Relaxed point defects in Ba2SrWO6 (C2/m)

Each is one defect in a periodic cell, named by the atoms that it adds and removes. Nearby atoms may have rearranged, and its site needn't be the most stable one. Unless it was free, the lattice is the bulk crystal's, which may come from another functional.

One interstitial Ni atom (Ba12NiO36Sr6W6, charge +2), loosely relaxed in r2SCAN:
61
Lattice="10.4439 0 -0.0158 5.222 -9.0542 -0.0079 -3.4142 0 -10.048" pbc="T T T"
Sr 1.856 -9.016 -10.027
Sr 1.739 -3.018 -10.034
Ba 3.752 -0.378 -9.139
Ba 8.709 -2.993 -8.952
Ba 3.548 -5.951 -8.879
O 0.728 -4.944 -8.925
O 3.897 -3.174 -8.925
O -1.188 -0.169 -8.93
O 8.951 -6.574 -8.756
O 6.442 -7.908 -8.725
O 6.191 -1.722 -8.666
O 6.258 -4.426 -8.391
O 11.44 -7.525 -8.254
O 1.012 -1.517 -8.213
Ni 7.866 -7.527 -7.562
W 10.469 -6.016 -7.583
W 5.26 -3.001 -7.563
W 5.273 -9.05 -7.546
O 4.27 -7.56 -6.874
O 9.523 -4.485 -6.905
O 4.261 -1.582 -6.733
O 4.328 -4.289 -6.468
O 6.781 -8.475 -6.367
O 9.287 -7.143 -6.397
O 11.713 -5.858 -6.195
Ba 1.808 -3.016 -6.167
O 6.626 -2.828 -6.204
O -0.636 -1.075 -6.177
Ba 6.985 -0.05 -6.238
Ba 6.774 -5.619 -5.979
Sr 3.449 -6.044 -5.086
Sr 8.781 -2.987 -5.084
Sr 8.699 -9.045 -5.044
O 5.539 -0.172 -3.856
O 13.072 -7.84 -3.801
O 2.434 -1.698 -3.766
Ba 5.262 -9.006 -3.663
O 5.468 -6.191 -3.709
Ba 10.369 -6.051 -3.742
O 7.823 -4.736 -3.658
O 10.725 -3.344 -3.741
Ba 5.22 -2.952 -3.687
O 2.769 -4.373 -3.431
O 7.902 -1.465 -3.443
O 7.873 -7.448 -3.343
W 6.992 -0.008 -2.6
W 6.944 -5.997 -2.471
W 1.745 -3.002 -2.53
O 11.284 -7.611 -1.737
O 6.025 -4.543 -1.632
O 0.722 -1.631 -1.631
O 13.692 -8.87 -1.373
Ba 3.455 -6.053 -1.406
Ba 8.714 -3.051 -1.387
O 6.112 -1.267 -1.412
Ba 8.785 -9.014 -1.341
O 6.089 -7.22 -1.277
O 11.501 -4.305 -1.307
O 3.211 -2.666 -1.335
O 8.395 -5.829 -1.215
Sr 10.458 -6.017 -0.041

One interstitial Ni atom (Ba12NiO36Sr6W6, charge +4, atomic moments summing to 1.8 μB), relaxed in r2SCAN:
61
Lattice="10.4439 0 -0.0158 5.222 -9.0542 -0.0079 -3.4142 0 -10.048" pbc="T T T"
Sr 1.873 -8.986 -10.006
Sr 7.097 -6.102 -10.015
Ba 8.332 -3.016 -9.261
O 9.366 -5.809 -9.036
O -1.08 -0.236 -9.022
Ba 3.619 -5.823 -8.927
O 3.942 -3.02 -8.935
Ba 3.618 -0.212 -8.928
O 6.208 -4.416 -8.5
O 6.205 -1.619 -8.503
O 6.409 -7.878 -8.434
O 11.634 -7.215 -8.429
O 1.04 -4.349 -8.231
O 1.044 -1.687 -8.229
W 5.271 -9.003 -7.55
W 10.495 -6.085 -7.554
Ni 0.05 -3.017 -7.542
W 5.272 -3.017 -7.549
O 9.5 -4.346 -6.871
O -0.94 -1.686 -6.853
O 4.133 -7.874 -6.673
O 9.358 -7.209 -6.668
O 4.338 -4.415 -6.595
O 4.336 -1.618 -6.597
Ba 6.926 -5.821 -6.17
O 6.603 -3.014 -6.164
Ba 6.925 -0.211 -6.171
O 11.624 -5.795 -6.074
O 1.178 -0.228 -6.061
Ba 2.211 -3.017 -5.836
Sr 8.669 -8.985 -5.09
Sr 3.449 -6.102 -5.083
Sr 8.735 -3.015 -4.976
O 10.826 -3.029 -3.854
O 5.563 -6.055 -3.848
O 5.562 -0.007 -3.848
Ba 5.297 -3.016 -3.66
Ba 10.453 -6.022 -3.591
O 7.889 -4.693 -3.551
Ba 0.01 -0.008 -3.573
O 13.133 -7.691 -3.521
O 7.932 -7.39 -3.505
O 2.728 -4.37 -3.509
O 2.709 -1.653 -3.511
O 7.908 -1.332 -3.545
W 12.201 -9.03 -2.533
W 6.98 -6.058 -2.525
W 1.758 -3.017 -2.516
O 11.249 -7.701 -1.549
O 6.047 -7.395 -1.533
Ba 3.505 -6.024 -1.46
O 6.05 -4.7 -1.509
O 11.25 -4.381 -1.538
O 0.788 -1.663 -1.525
O 6.068 -1.343 -1.503
Ba 3.506 -0.013 -1.457
Ba 8.663 -3.018 -1.392
O 13.618 -9.036 -1.21
O 8.397 -6.023 -1.203
O 3.132 -3.006 -1.194
Sr 5.224 -3.019 -0.074

One interstitial Ni atom (Ba12NiO36Sr6W6), loosely relaxed in r2SCAN:
61
Lattice="10.4439 0 -0.0158 5.222 -9.0542 -0.0079 -3.4142 0 -10.048" pbc="T T T"
Ni 4.785 -4.166 -9.46
O 9.123 -6.034 -8.982
O 3.927 -9.035 -8.95
Ba 8.756 -3.053 -8.84
Ba 8.771 -9.042 -8.749
O 3.762 -2.746 -8.747
Ba 3.344 -6.376 -8.628
O 1.065 -4.799 -8.597
O 1.026 -1.37 -8.605
O 6.252 -7.701 -8.466
O 11.307 -7.55 -8.492
O 6.314 -1.692 -8.462
O 6.379 -4.418 -8.418
W 10.455 -6.058 -7.591
W 0.075 -0.068 -7.561
W 5.297 -2.975 -7.492
O 9.571 -4.633 -6.691
O -0.938 -1.458 -6.731
O 9.395 -7.304 -6.572
O 4.306 -4.367 -6.577
O 4.307 -7.81 -6.53
Ba 7.001 -5.98 -6.375
Ba 1.85 -3.019 -6.428
O 4.401 -1.58 -6.446
Ba 7.013 -0.093 -6.298
O 1.423 -6.111 -6.241
O 1.391 -0.148 -6.166
O 6.635 -3.034 -6.094
Sr 8.783 -3.029 -5.109
Sr 8.7 -8.96 -4.964
Sr 3.576 -6.054 -5.024
O 10.903 -8.912 -3.99
O 5.814 -6.337 -3.986
O 0.464 -3.009 -3.951
Ba 5.205 -2.939 -3.874
Ba 5.259 -9.034 -3.76
Ba 10.538 -6.043 -3.818
O 7.998 -1.202 -3.675
O 8.005 -4.739 -3.554
O 2.803 -4.357 -3.502
O 13.2 -7.575 -3.369
O 2.797 -1.638 -3.439
O 8.217 -7.362 -3.083
W 12.185 -9.012 -2.57
W 1.803 -3.035 -2.56
W 6.98 -5.998 -2.494
O 5.744 -4.663 -1.92
O 6.016 -1.426 -1.76
O 11.23 -4.403 -1.655
Ba 8.814 -2.86 -1.726
O 11.169 -7.754 -1.56
O 0.789 -1.652 -1.627
O 6.06 -7.326 -1.438
Ba 3.472 -6.017 -1.268
Ba 3.51 -0.154 -1.213
O 8.291 -0.087 -1.173
O 3.073 -3.027 -1.109
O 8.07 -5.486 -0.902
Sr 10.363 -6.053 -0.076
Sr 5.308 -3.102 -0.116
Sr 10.415 -0.062 -0.051

One interstitial Ni atom (Ba12NiO36Sr6W6, charge +1, atomic moments summing to 0.9 μB), loosely relaxed in r2SCAN:
61
Lattice="10.4439 0 -0.0158 5.222 -9.0542 -0.0079 -3.4142 0 -10.048" pbc="T T T"
Ni 4.716 -4.253 -9.587
O 9.101 -6.021 -8.951
O -1.303 -0.016 -8.914
Ba 8.779 -9.026 -8.775
Ba 8.766 -3.043 -8.847
O 3.855 -2.771 -8.806
Ba 3.316 -6.436 -8.584
O 1.068 -4.81 -8.598
O 1.046 -1.383 -8.579
O 6.24 -7.719 -8.49
O 11.297 -7.549 -8.495
O 6.291 -4.363 -8.472
O 6.31 -1.689 -8.431
W 10.455 -6.059 -7.583
W 0.084 -0.084 -7.548
W 5.29 -2.937 -7.435
O 9.586 -4.629 -6.675
O 4.275 -4.38 -6.656
O -0.928 -1.46 -6.7
O 9.399 -7.304 -6.563
O 4.326 -7.812 -6.518
Ba 6.991 -6.006 -6.452
Ba 1.799 -3.041 -6.396
O 4.379 -1.611 -6.434
Ba 7.032 -0.046 -6.277
O 1.434 -6.119 -6.243
O 1.411 -0.141 -6.172
O 6.601 -3.063 -6.086
Sr 8.768 -3.042 -5.11
Sr 3.59 -6.04 -5.024
Sr 8.696 -8.934 -4.943
O 10.899 -8.937 -3.985
O 5.847 -6.329 -4.022
O 0.441 -2.988 -3.919
Ba 5.245 -9.038 -3.784
Ba 10.543 -6.032 -3.816
Ba 5.21 -2.9 -3.807
O 7.985 -1.219 -3.679
O 7.999 -4.709 -3.508
O 2.8 -4.334 -3.523
O 13.202 -7.58 -3.396
O 2.789 -1.629 -3.445
O 8.243 -7.338 -3.072
W 12.186 -9.004 -2.576
W 1.818 -3.022 -2.553
W 6.955 -6.009 -2.529
O 5.748 -4.67 -1.899
Ba 8.868 -2.811 -1.749
O 6.03 -1.408 -1.724
O 11.195 -7.74 -1.56
O 11.252 -4.392 -1.649
O 0.811 -1.639 -1.614
O 6.046 -7.336 -1.472
Ba 3.456 -6.023 -1.254
Ba 3.5 -0.128 -1.207
O 8.319 -0.081 -1.205
O 3.089 -3.019 -1.118
O 8.098 -5.569 -0.872
Sr 10.384 -6.052 -0.087
Sr 5.283 -3.09 -0.096
Sr 10.417 -0.06 -0.041

One interstitial Ni atom (Ba12NiO36Sr6W6, charge +3, atomic moments summing to 0.9 μB), loosely relaxed in r2SCAN:
61
Lattice="10.4439 0 -0.0158 5.222 -9.0542 -0.0079 -3.4142 0 -10.048" pbc="T T T"
Sr 1.837 -9.003 -10.018
Sr 1.725 -3.021 -10.018
Ba 3.76 -0.421 -9.17
Ba 8.646 -3.02 -8.993
Ba 3.6 -5.9 -8.911
O 0.712 -4.972 -8.914
O 3.898 -3.159 -8.927
O -1.196 -0.211 -8.931
O 6.473 -7.92 -8.747
O 8.873 -6.606 -8.711
O 6.207 -1.73 -8.657
O 6.239 -4.442 -8.393
O 11.314 -7.565 -8.232
O 1.103 -1.471 -8.179
Ni 7.867 -7.528 -7.562
W 5.26 -3.001 -7.562
W 0.032 -0.014 -7.58
W 10.488 -5.998 -7.542
O 4.406 -7.512 -6.898
O 9.431 -4.531 -6.943
O 4.28 -1.565 -6.73
O 4.313 -4.277 -6.469
O 6.861 -8.446 -6.413
O 9.259 -7.133 -6.377
O 1.273 -5.816 -6.176
O 6.623 -2.845 -6.197
O -0.622 -1.046 -6.189
Ba 6.929 -0.103 -6.209
Ba 1.87 -2.99 -6.128
Ba 6.762 -5.579 -5.948
Sr 3.463 -6.058 -5.095
Sr 8.796 -2.986 -5.104
Sr 8.719 -9.041 -5.013
O 13.041 -7.821 -3.807
O 5.532 -0.187 -3.84
O 5.452 -6.189 -3.691
Ba 10.375 -6.031 -3.705
O 10.723 -3.323 -3.742
Ba 5.238 -2.961 -3.652
O 2.42 -1.663 -3.738
Ba 5.241 -9.014 -3.617
O 7.793 -4.704 -3.645
O 2.767 -4.349 -3.467
O 7.919 -1.438 -3.484
O 7.877 -7.426 -3.356
W 6.997 -0.007 -2.603
W 6.938 -5.999 -2.468
W 1.746 -3.002 -2.53
O 11.281 -7.634 -1.723
O 6.012 -4.568 -1.591
O 0.724 -1.655 -1.592
Ba 3.474 -6.046 -1.452
Ba 8.781 -9.031 -1.376
O 13.706 -8.873 -1.39
Ba 8.696 -3.042 -1.42
O 6.142 -1.301 -1.428
O 6.12 -7.239 -1.27
O 11.515 -4.342 -1.337
O 3.212 -2.684 -1.332
O 8.403 -5.814 -1.234
Sr 10.436 -6.018 -0.07
